Relaxed structures: R-3c GaF3(10-14) on Pm-3m BaSnO3(110)

2 cells of GaF3(10-14) on 3 of BaSnO3(110), with [20-2-1] along [1-11]; the film is strained by +4.6% and +0.6% in the plane and −1.6% along its normal. The learned potential PET-MAD placed the film on the substrate, for up to three pairs of terminations. DFT then relaxed up to 6 Å on each side of the interface, with the rest of the substrate held and the rest of the film rigid, and the same atoms of each slab alone.

The interface (21 Ba, 84 F, 28 Ga, 63 O and 21 Sn atoms), relaxed in r2SCAN+rVV10:
217
Lattice="4.1233 5.8312 0 -8.2465 5.8312 0 0 0 51.84" pbc="T T F"
O -6.184 4.471 6.606
O -2.061 4.47 6.606
O 2.063 4.471 6.606
Ba -4.122 5.684 7.614
Ba 0.001 5.684 7.614
Ba -4.122 11.515 7.614
O 0.001 2.621 7.758
O -4.122 8.452 7.758
O 0.001 8.452 7.758
Sn -2.06 2.974 7.855
Sn 2.063 2.974 7.855
Sn -2.06 8.805 7.855
O -6.185 7.136 9.053
O -2.061 7.136 9.053
O 2.062 7.136 9.053
O -2.065 4.23 9.426
O 2.058 4.23 9.426
O -2.065 10.061 9.426
O -0.001 0.017 10.685
Ba -0.002 2.889 10.736
Sn -6.185 5.826 10.689
O -4.124 5.848 10.685
Sn -2.062 5.826 10.689
O -0.001 5.848 10.685
Sn 2.061 5.826 10.689
Ba -4.126 8.72 10.736
Ba -0.003 8.72 10.736
O -2.062 1.458 12.158
O -6.185 4.373 12.158
O -2.062 4.373 12.158
O 2.062 4.373 12.158
O -6.185 7.289 12.158
O -2.062 7.289 12.158
Ba 0 0 13.616
O -4.123 2.916 13.616
Sn -2.062 2.916 13.616
O 0 2.916 13.616
Sn 2.062 2.916 13.616
Ba -4.123 5.831 13.616
Ba 0 5.831 13.616
O -4.123 8.747 13.616
Sn -2.062 8.747 13.616
O -2.062 1.458 15.074
O -6.185 4.373 15.074
O -2.062 4.373 15.074
O 2.062 4.373 15.074
O -6.185 7.289 15.074
O -2.062 7.289 15.074
O 0 0 16.531
Ba -4.123 2.916 16.531
Ba 0 2.916 16.531
Sn -6.185 5.831 16.531
O -4.123 5.831 16.531
Sn -2.062 5.831 16.531
O 0 5.831 16.531
Sn 2.062 5.831 16.531
Ba -4.123 8.747 16.531
O -2.062 1.458 17.989
O -6.185 4.373 17.989
O -2.062 4.373 17.989
O 2.062 4.373 17.989
O -6.185 7.289 17.989
O -2.062 7.289 17.989
Ba 0 0 19.447
O -4.123 2.916 19.447
Sn -2.062 2.916 19.447
O 0 2.916 19.447
Sn 2.062 2.916 19.447
Ba -4.123 5.831 19.447
Ba 0 5.831 19.447
O -4.123 8.747 19.447
Sn -2.062 8.747 19.447
O -2.062 1.458 20.905
O -6.185 4.373 20.905
O -2.062 4.373 20.905
O 2.062 4.373 20.905
O -6.185 7.289 20.905
O -2.062 7.289 20.905
Ba -4.11 2.921 22.344
O 0.005 5.848 22.348
Ba -4.149 8.747 22.341
Ba 0.009 2.901 22.356
Sn -6.189 5.833 22.352
O -4.112 5.848 22.356
Sn -2.059 5.83 22.366
Sn 2.065 5.824 22.371
O 4.108 5.82 22.351
O -2.028 4.338 23.747
O 2.037 4.35 23.81
O -6.196 4.4 23.814
O -6.254 7.28 23.76
O 2.049 7.231 23.906
O -1.975 7.164 23.991
O -4.098 8.568 25.02
O -4.136 3.006 25.114
O -0.018 2.869 25.215
Sn -2.081 2.952 25.227
Sn -6.148 8.703 25.242
Sn -2.068 8.777 25.224
Ba 0.039 5.723 25.266
Ba -4.163 5.793 25.337
Ba -8.194 5.899 25.356
F 2.258 4.437 26.543
O -1.945 4.432 26.586
O -6.161 7.26 26.578
O -2.467 10.015 26.709
F 1.754 7.247 26.77
F -0.942 7.412 27.254
F -4.424 5.642 27.811
F 0.056 5.317 28.187
F -4.057 8.233 28.215
Ga -1.644 4.313 28.347
Ga -5.585 6.986 28.304
Ga 0.52 7.166 28.391
Ga -3.245 9.89 28.356
F -7.206 5.92 28.525
F -3.119 3.118 28.598
F 1.687 2.527 29.228
F 2.107 6.567 29.25
F -2.39 5.616 29.385
F -1.782 9.42 29.352
F -0.765 3.312 29.646
F -4.544 10.248 29.758
F -0.387 7.308 30.027
F -5.017 6.395 30.081
Ga 0.729 2.84 30.807
F 1.249 4.642 30.824
Ga 2.781 5.731 30.815
F 0.127 1.063 30.853
Ga -3.457 5.824 30.941
F -3.934 3.994 30.974
F -2.874 7.623 30.965
Ga -1.306 8.67 30.987
F 1.782 7.032 31.835
F -1.865 5.303 31.861
F -6.003 8.2 31.852
F -2.316 10.019 31.85
F -0.306 3.2 32.359
F 3.428 4.932 32.404
F -4.368 6.057 32.561
F -0.753 7.868 32.56
Ga -1.228 4.473 33.437
F 0.296 5.577 33.444
Ga -5.351 7.389 33.437
Ga 0.835 7.385 33.442
F -3.827 8.493 33.444
Ga -3.288 10.3 33.442
F -2.755 3.368 33.461
F -6.878 6.283 33.461
F 1.937 2.915 34.377
F -2.186 5.831 34.377
F 2.416 6.927 34.38
F -1.707 9.843 34.38
F -0.593 3.687 35.041
F -4.716 6.602 35.041
F -0.126 7.713 35.038
F -4.25 10.628 35.038
F 0.451 1.422 35.992
Ga 0.989 3.23 35.99
F -3.672 4.338 35.992
F 1.523 5.044 36.008
Ga -3.134 6.145 35.99
Ga 3.05 6.149 35.985
F -2.6 7.959 36.008
Ga -1.073 9.065 35.985
F -2.032 1.676 36.925
F -6.155 4.591 36.925
F -1.553 5.688 36.928
F -5.676 8.604 36.928
F 0.028 3.558 37.586
F 3.685 5.363 37.589
F -4.095 6.473 37.586
F -0.438 8.278 37.589
Ga -0.919 4.909 38.533
F 0.605 6.013 38.54
Ga -5.042 7.825 38.533
Ga 1.143 7.821 38.538
F -3.518 8.929 38.54
Ga -2.98 10.737 38.538
F -2.446 3.804 38.556
F -6.569 6.72 38.556
F -1.399 1.533 39.476
F 2.246 3.352 39.473
F -5.522 4.448 39.476
F -1.878 6.267 39.473
F -0.316 4.145 40.163
F -4.439 7.06 40.163
F 0.223 8.139 40.164
F -3.9 11.055 40.164
F 0.734 1.846 41.033
F -3.389 4.762 41.033
F 1.816 5.458 41.016
F -2.307 8.374 41.016
Ga -0.773 0.711 41.074
Ga -4.896 3.627 41.074
Ga 1.264 3.657 41.068
Ga -2.859 6.572 41.068
F -1.668 2.035 42.05
F -5.791 4.951 42.05
F -1.287 6.182 42.017
F -5.41 9.098 42.017
F 0.374 3.939 42.742
F 3.92 5.786 42.735
F -3.75 6.854 42.742
F -0.203 8.702 42.735
F -2.164 4.148 43.352
F 0.881 6.364 43.399
F -6.287 7.064 43.352
F -3.242 9.28 43.399
Ga -0.668 5.282 43.54
Ga -4.792 8.197 43.54
Ga -2.727 2.347 43.561
Ga -6.85 5.262 43.561
F -1.116 5.88 45.092
F -5.239 8.796 45.092
F -2.246 2.266 45.21
F -6.37 5.182 45.21

The strained slab of R-3c GaF3(10-14) alone (84 F and 28 Ga atoms), relaxed in r2SCAN+rVV10:
112
Lattice="4.1233 5.8312 0 -8.2465 5.8312 0 0 0 32" pbc="T T F"
F -5.329 6.588 6.817
F -4.011 10.044 6.8
F -1.053 3.514 6.895
F -0.109 7.221 6.886
Ga -5.617 7.044 8.447
Ga -3.522 9.94 8.443
Ga -1.457 4.112 8.457
Ga 0.57 7.054 8.457
F -3.01 3.026 8.608
F 0.059 5.229 8.614
F -7.137 5.919 8.628
F -4.087 8.136 8.632
F 1.601 2.552 9.261
F -2.489 5.463 9.255
F 2.186 6.532 9.258
F -1.92 9.419 9.266
F -4.609 10.257 9.941
F -0.854 3.235 9.996
F -4.961 6.13 9.95
F -0.461 7.333 9.994
Ga 0.72 2.832 10.931
Ga -3.399 5.746 10.915
Ga 2.757 5.766 10.916
Ga -1.362 8.681 10.934
F 0.16 1.029 10.969
F -3.958 3.945 10.968
F 1.246 4.637 10.971
F -2.875 7.55 10.969
F -1.831 5.242 11.842
F 1.762 7.078 11.846
F -5.951 8.156 11.839
F -2.362 9.999 11.843
F -0.247 3.143 12.531
F 3.388 4.953 12.513
F -4.378 6.063 12.513
F -0.744 7.873 12.533
F -2.759 3.36 13.484
Ga -1.232 4.466 13.46
F 0.292 5.57 13.467
F -6.883 6.276 13.484
Ga -5.356 7.381 13.46
Ga 0.83 7.378 13.466
F -3.832 8.486 13.467
Ga -3.293 10.293 13.466
F 1.932 2.908 14.4
F -2.191 5.824 14.4
F 2.411 6.92 14.404
F -1.712 9.836 14.404
F -0.598 3.679 15.064
F -4.721 6.595 15.064
F -0.131 7.706 15.061
F -4.255 10.621 15.061
F 0.446 1.415 16.015
Ga 0.984 3.222 16.014
F -3.677 4.33 16.015
F 1.518 5.036 16.032
Ga -3.139 6.138 16.014
Ga 3.045 6.142 16.008
F -2.605 7.952 16.032
Ga -1.078 9.057 16.008
F -2.037 1.668 16.948
F -6.16 4.584 16.948
F -1.558 5.681 16.952
F -5.681 8.596 16.952
F 0.023 3.55 17.609
F 3.68 5.355 17.612
F -4.1 6.466 17.609
F -0.443 8.271 17.612
F -2.451 3.797 18.58
Ga -0.924 4.902 18.556
F 0.6 6.006 18.563
F -6.574 6.712 18.58
Ga -5.047 7.818 18.556
Ga 1.138 7.814 18.561
F -3.523 8.922 18.563
Ga -2.985 10.73 18.561
F -1.403 1.525 19.5
F 2.241 3.344 19.496
F -5.527 4.441 19.5
F -1.883 6.26 19.496
F -0.321 4.137 20.186
F -4.444 7.053 20.186
F 0.218 8.132 20.187
F -3.905 11.048 20.187
F 1.811 5.451 21.039
F -2.312 8.366 21.039
Ga -0.777 0.704 21.097
F 0.729 1.839 21.056
Ga -4.901 3.619 21.097
Ga 1.259 3.649 21.091
F -3.394 4.755 21.056
Ga -2.864 6.565 21.091
F -1.292 6.175 22.04
F -5.415 9.091 22.04
F -1.673 2.028 22.073
F -5.796 4.944 22.073
F 0.369 3.931 22.765
F 3.915 5.779 22.758
F -3.755 6.847 22.765
F -0.208 8.695 22.758
F -2.169 4.141 23.375
F 0.876 6.357 23.422
F -6.292 7.056 23.375
F -3.247 9.272 23.422
Ga -2.732 2.34 23.584
Ga -6.855 5.255 23.584
Ga -0.673 5.275 23.563
Ga -4.796 8.19 23.563
F -1.121 5.873 25.115
F -5.244 8.789 25.115
F -2.251 2.259 25.233
F -6.375 5.175 25.233
